Relaxed point defects in Sr2ZrGeO6 (Pnma)

Each is one defect in a periodic cell, named by the atoms that it adds and removes. Nearby atoms may have rearranged, and its site needn't be the most stable one. Unless it was free, the lattice is the bulk crystal's, which may come from another functional.

One interstitial Cu atom (CuGe8O48Sr16Zr8, charge +1), loosely relaxed in r2SCAN:
81
Lattice="-9.1317 -6.3028 0 9.1317 -6.3028 0 0 -6.3028 10.4856" pbc="T T T"
Ge 6.173 -7.658 0.045
Ge 3.003 -4.397 0.004
Zr 0.079 -2.688 0.038
Zr 0.015 -5.832 0.059
O 1.965 -9.128 0.468
O 2.217 -2.866 0.54
O -7.152 -5.573 0.709
O -4.636 -4.137 0.68
O 2.071 -5.705 0.794
O 4.627 -4.524 0.781
O -0.422 -7.415 1.282
O -0.197 -1.089 1.316
O -0.556 -10.504 1.358
Cu -3.988 -9.186 1.359
O -0.408 -4.163 1.429
O -3.452 -7.44 1.592
Sr 3.454 -7.651 1.765
O 6.051 -7.733 1.798
Sr -6.121 -7.356 2.029
Sr -2.979 -4.914 2.156
Sr -2.713 -11.634 2.328
Sr 1.567 -10.638 3.014
Sr 1.706 -4.564 3.125
O -7.769 -8.356 3.522
Sr 8.017 -8.316 3.473
Sr -1.145 -8.186 3.481
O 1.428 -8.204 3.453
O 4.143 -5.27 3.841
O 3.95 -11.542 3.857
O -4.886 -8.326 3.921
O 4.241 -8.326 3.972
O -2.484 -10.108 4.469
O 6.565 -10.102 4.505
O 0.059 -11.475 4.613
O -2.563 -6.538 4.587
O -0.01 -5.179 4.591
O -2.435 -12.89 4.74
Zr -4.537 -9.913 5.18
Zr 4.515 -9.904 5.225
Ge 1.579 -8.178 5.208
Zr -4.586 -6.761 5.229
Ge 1.579 -14.622 5.264
Ge -1.551 -11.402 5.306
Zr 4.578 -6.753 5.252
Ge -1.628 -5.145 5.255
O -6.594 -9.783 5.685
O 2.474 -9.636 5.797
O -0.046 -8.292 5.852
O 0.006 -14.821 6.006
O 2.495 -13.274 6.018
O 2.526 -6.866 5.993
O -4.212 -11.465 6.463
O 4.824 -11.495 6.486
O -4.05 -8.375 6.55
O 5.06 -8.399 6.574
Sr -8.048 -11.259 7.017
Sr 1.17 -11.296 7.038
O -1.492 -5.283 7.004
O -1.399 -11.436 7.059
Sr -1.69 -13.943 7.351
Sr -1.625 -7.749 7.462
Sr 2.89 -14.354 8.312
Sr 2.958 -8.124 8.255
Sr -3.519 -10.787 8.683
Sr 5.81 -10.844 8.651
O -6.08 -10.508 8.665
O 3.287 -10.619 8.766
O 0.443 -13.628 9.148
O 0.518 -7.368 9.132
O 0.134 -16.851 9.193
O 0.467 -10.564 9.29
O -4.449 -13.235 9.356
O -2.138 -14.991 9.648
O -1.96 -8.917 9.735
O 4.578 -13.807 9.831
O 7.043 -12.442 10.065
O -2.058 -12.124 10.189
Ge -3.053 -13.597 10.329
Ge -6.209 -10.565 10.414
Zr -0.033 -18.451 10.454
Zr -0.095 -15.27 10.469

One interstitial Cu atom (CuGe8O48Sr16Zr8, charge +3), loosely relaxed in r2SCAN:
81
Lattice="-9.1317 -6.3028 0 9.1317 -6.3028 0 0 -6.3028 10.4856" pbc="T T T"
Ge 6.131 -7.694 0.023
Ge -3.116 -7.643 0.015
Zr 0.008 -2.76 0.027
Zr 0.002 -5.922 0.104
Ge 3.04 -4.369 0.103
O 1.994 -9.154 0.38
O -7.177 -5.589 0.609
O 2.109 -2.928 0.622
O -4.644 -4.231 0.685
O 2.106 -5.716 0.825
O 4.687 -4.192 0.913
O -0.508 -10.598 1.33
O -0.33 -7.524 1.319
O -0.241 -1.124 1.27
O -0.483 -4.24 1.42
Sr 3.421 -7.723 1.744
Sr -6.072 -7.305 1.75
O -3.416 -8.001 1.754
O 6.029 -7.77 1.778
Sr -2.562 -11.694 2.198
Sr -2.928 -4.901 2.152
Cu -4.384 -9.444 2.453
Sr 1.511 -10.744 2.958
Sr 1.602 -4.45 3.042
O 1.497 -8.325 3.447
O -7.666 -8.235 3.448
O -4.957 -10.861 3.487
Sr 8.033 -8.294 3.48
Sr -1.086 -8.187 3.543
O 3.971 -11.454 3.841
O -4.766 -8.301 3.845
O 4.28 -8.204 4.01
O 6.542 -10.039 4.517
O -2.564 -6.464 4.517
O -2.477 -12.772 4.605
O -2.488 -9.987 4.64
O -0.017 -5.039 4.59
O 0.041 -11.348 4.664
Zr 4.495 -9.892 5.136
Ge 1.606 -14.505 5.196
Ge 1.659 -8.143 5.187
Zr -4.567 -6.676 5.218
Ge -1.635 -5.09 5.244
Ge -1.575 -11.367 5.338
Zr -4.524 -9.823 5.383
Zr 4.724 -6.86 5.42
O -6.579 -9.636 5.751
O 0.004 -14.643 5.868
O 2.538 -9.558 5.907
O 0.048 -8.108 5.867
O 2.628 -6.781 5.874
O 2.537 -13.17 5.953
O 4.831 -11.438 6.434
O -4.23 -11.436 6.476
O 5.136 -8.337 6.641
O -4.068 -8.234 6.564
Sr 1.114 -4.975 6.943
Sr 1.151 -11.289 7.042
O -1.505 -5.274 6.987
O -1.445 -11.556 7.085
Sr -1.52 -14.044 7.479
Sr -1.603 -7.755 7.453
Sr 2.877 -14.372 8.308
Sr 2.891 -8.189 8.282
Sr 5.816 -10.891 8.637
O -5.98 -10.558 8.612
Sr -3.44 -10.957 8.807
O 3.34 -10.627 8.872
O 0.174 -16.9 9.138
O 0.496 -7.473 9.102
O 0.399 -13.682 9.154
O 0.382 -10.659 9.302
O -2.134 -15.178 9.673
O -2.029 -8.977 9.712
O 4.532 -13.751 9.849
O -4.669 -13.563 9.8
O 7.028 -12.481 10.055
Zr -0.024 -18.516 10.369
O -2.166 -12.418 10.374
Ge -6.191 -10.595 10.351
Zr -0.072 -15.363 10.474

One interstitial Cu atom (CuGe8O48Sr16Zr8, charge -1), loosely relaxed in r2SCAN:
81
Lattice="-9.1317 -6.3028 0 9.1317 -6.3028 0 0 -6.3028 10.4856" pbc="T T T"
Cu 5.521 -6.474 0.049
Zr -0.1 -3.271 0.022
Zr 0.127 -9.595 0.1
Ge 5.644 -8.653 0.103
Ge -2.894 -7.973 0.07
Zr 0.083 -6.424 0.063
O -7.214 -6.304 0.517
O 4.684 -4.802 0.572
O 2.155 -6.218 0.731
O -4.64 -5.613 0.738
O 2.098 -3.444 0.653
O 2.075 -9.984 0.893
O -0.501 -1.664 1.185
O -0.579 -11.185 1.345
O -0.17 -7.982 1.359
O -0.447 -4.884 1.406
Sr -5.686 -7.838 1.66
O 5.7 -9.068 1.833
O -3.06 -8.045 1.819
Sr 3.259 -8.114 1.904
Sr -2.879 -10.537 2.302
Sr -3.014 -4.987 2.319
Sr 1.545 -11.41 2.914
Sr 1.666 -4.86 3.006
Sr 7.849 -7.787 3.425
O -7.701 -7.585 3.434
Sr -1.012 -7.664 3.643
O 1.488 -7.396 3.562
O -5.046 -10.731 3.876
O 3.987 -10.816 3.951
O -4.87 -7.589 3.999
O 4.313 -7.595 3.973
O -2.458 -12.086 4.436
O 6.592 -9.504 4.54
O 0.047 -10.565 4.57
O 0.028 -4.582 4.649
O -2.518 -9.34 4.658
O -2.504 -5.934 4.762
Ge 1.56 -13.969 5.188
Zr -4.477 -12.358 5.246
Zr -4.602 -9.201 5.234
Zr 4.598 -9.216 5.181
Zr 4.521 -12.365 5.328
Ge -1.556 -10.755 5.266
Ge 1.657 -7.591 5.299
Ge -1.581 -4.486 5.333
O -0.09 -13.875 5.757
O 2.469 -12.59 5.921
O -6.656 -9.024 5.942
O 2.635 -6.222 5.917
O 2.581 -8.969 5.994
O 0.056 -7.559 6.017
O -4.206 -10.754 6.469
O 4.865 -10.741 6.485
O 5.233 -7.595 6.529
O -4.148 -7.645 6.655
Sr -7.941 -10.885 7.017
O -1.402 -10.769 7.011
Sr 1.169 -10.802 7.002
O 7.738 -10.386 7.029
Sr -1.479 -14.25 7.568
Sr -1.704 -8.06 7.592
Sr 3.096 -13.977 8.366
Sr 2.866 -7.684 8.368
Sr 5.78 -10.713 8.643
O -6.029 -11.636 8.676
O 3.188 -11.403 8.715
Sr -3.478 -11.305 8.683
O 0.426 -8.101 9.114
O 0.663 -14.298 9.217
O 0.433 -17.347 9.258
O 0.408 -11.168 9.288
O 7.193 -12.603 9.363
O -4.419 -14.58 9.732
O -4.951 -9.52 9.825
O -2.096 -9.549 9.773
O -1.873 -15.618 9.943
O -1.963 -12.909 9.852
Zr -0.165 -6.4 10.346
Ge -6.077 -11.225 10.414
Ge 2.994 -11.131 10.437

One interstitial Cu atom (CuGe8O48Sr16Zr8, atomic moments summing to 0.8 μB), loosely relaxed in r2SCAN:
81
Lattice="-9.1317 -6.3028 0 9.1317 -6.3028 0 0 -6.3028 10.4856" pbc="T T T"
Zr 0.103 -2.939 0.025
Zr -0.091 -12.386 0.068
Ge 6.202 -7.833 0.077
Zr 0.072 -6.067 0.066
Ge -2.976 -7.507 0.287
Cu -2.634 -9.749 0.478
O 1.941 -9.486 0.537
O 2.247 -3.132 0.462
O 4.773 -4.512 0.612
O -4.696 -4.314 0.688
O -7.214 -5.874 0.922
O 2.179 -5.902 0.858
O -0.931 -10.73 1.185
O -0.29 -7.711 1.194
O -0.277 -1.386 1.318
O -0.365 -4.473 1.402
Sr 3.404 -7.946 1.712
O 6.04 -7.762 1.83
Sr -5.718 -7.654 1.784
O -3.189 -6.924 1.958
Sr -2.963 -4.583 2.273
Sr -3.088 -11.636 2.517
Sr 1.674 -4.51 3.025
Sr 1.635 -10.75 3.055
O 1.444 -8.273 3.441
Sr -1.264 -8.041 3.395
O -7.628 -8.334 3.519
Sr 8.104 -8.055 3.634
O 4.058 -11.136 3.858
O -5.101 -11.232 3.994
O -4.857 -8.123 3.994
O 4.263 -8.012 4.029
O -2.533 -9.916 4.535
O -2.49 -6.217 4.513
O -0.039 -11.401 4.552
O 6.63 -9.773 4.731
O 0.045 -4.754 4.669
O -2.555 -12.691 4.797
Zr -4.509 -6.446 5.101
Ge 1.66 -14.362 5.25
Ge 1.537 -8.096 5.189
Ge -1.605 -11.236 5.328
Zr -4.518 -9.607 5.339
Zr 4.541 -9.594 5.297
Ge -1.574 -4.91 5.317
Zr 4.465 -6.474 5.359
O 2.566 -12.913 5.812
O -0.106 -8.187 5.77
O 2.482 -9.464 5.887
O 2.404 -6.695 5.94
O 0.056 -14.32 5.959
O -6.526 -9.359 6.067
O 4.86 -11.236 6.43
O -4.248 -11.205 6.584
O -3.98 -7.988 6.555
O 4.942 -8.057 6.692
Sr 1.142 -11.186 6.988
Sr -7.99 -11.102 7.011
O -1.41 -5.301 7.022
O -1.414 -11.241 7.07
Sr -1.705 -13.809 7.471
Sr -1.57 -7.787 7.532
Sr 3.034 -13.918 8.205
Sr 2.951 -7.681 8.382
Sr 5.799 -11.056 8.549
O 3.223 -11.317 8.738
O -6.059 -11.341 8.766
Sr -3.518 -10.957 8.896
O 0.627 -13.846 9.116
O -1.842 -15.498 9.202
O 0.5 -7.624 9.19
O 0.438 -17.213 9.289
O 0.427 -10.809 9.27
O 7.063 -12.733 9.837
O 4.592 -14.149 9.883
O -1.94 -12.589 9.884
O -1.974 -9.186 9.868
O -4.555 -13.594 9.982
Zr -0.037 -15.479 10.254
Ge 3.101 -10.947 10.447
Ge -6.282 -10.937 10.463

One interstitial Cu atom (CuGe8O48Sr16Zr8, charge +2, atomic moments summing to 1 μB), loosely relaxed in r2SCAN:
81
Lattice="-9.1317 -6.3028 0 9.1317 -6.3028 0 0 -6.3028 10.4856" pbc="T T T"
Ge 6.149 -7.746 0.008
Zr 0.038 -2.818 0.025
Ge -3.086 -7.7 0.088
Zr -0.013 -5.969 0.095
Ge 3.03 -4.418 0.087
O 1.991 -9.203 0.398
O -7.137 -5.648 0.631
O -4.624 -4.244 0.65
O 2.103 -2.991 0.666
O 2.065 -5.77 0.778
O 4.607 -4.397 0.973
O -0.489 -10.655 1.3
O -0.335 -7.591 1.289
O -0.247 -1.18 1.265
O -0.48 -4.289 1.421
Sr 3.42 -7.709 1.695
O -3.353 -8.112 1.802
O 6.045 -7.834 1.762
Sr -5.981 -7.374 1.768
Sr -2.547 -11.737 2.132
Sr -2.932 -4.832 2.162
Cu -4.399 -9.613 2.578
Sr 1.563 -10.711 2.944
Sr 1.638 -4.496 3.048
O 1.462 -8.296 3.419
O -7.646 -8.291 3.466
Sr 8.068 -8.288 3.5
Sr -1.141 -8.186 3.507
O 3.984 -11.382 3.841
O -4.938 -11.149 3.793
O -4.826 -8.296 3.938
O 4.239 -8.164 3.937
O 6.552 -9.965 4.541
O -2.551 -6.402 4.483
O -2.444 -12.725 4.562
O 0.043 -11.237 4.643
O -0.022 -4.884 4.61
O -2.495 -9.916 4.711
Ge 1.615 -14.467 5.213
Zr 4.524 -9.749 5.184
Ge 1.624 -8.1 5.157
Zr -4.578 -6.582 5.19
Zr 4.627 -6.62 5.182
Ge -1.644 -5.038 5.245
Ge -1.569 -11.326 5.322
Zr -4.515 -9.746 5.462
O 0.01 -8.029 5.826
O 2.571 -6.712 5.809
O -0.001 -14.502 5.868
O 2.539 -13.105 5.931
O -6.59 -9.561 5.879
O 2.512 -9.496 5.898
O 4.84 -11.343 6.434
O -4.221 -11.406 6.52
O 5.074 -8.169 6.513
O -4.054 -8.134 6.615
Sr 1.106 -4.973 6.939
Sr 1.161 -11.268 7.022
O -1.51 -5.267 6.984
O -1.422 -11.54 7.067
Sr -1.629 -14.004 7.421
Sr -1.604 -7.741 7.45
Sr 2.984 -8.128 8.202
Sr 2.877 -14.394 8.273
O -5.989 -10.589 8.619
Sr 5.785 -10.957 8.665
Sr -3.429 -10.993 8.819
O 3.311 -10.591 8.854
O 0.203 -16.969 9.138
O 0.378 -13.731 9.133
O 0.535 -7.531 9.107
O 0.356 -10.713 9.29
O -2.143 -15.219 9.66
O -2.012 -9.024 9.701
O 4.553 -13.797 9.823
O -4.648 -13.644 9.865
O 7.052 -12.529 10.053
Zr 0.023 -18.575 10.38
Zr -0.078 -15.402 10.427
O -2.175 -12.445 10.405
Ge -6.189 -10.635 10.357
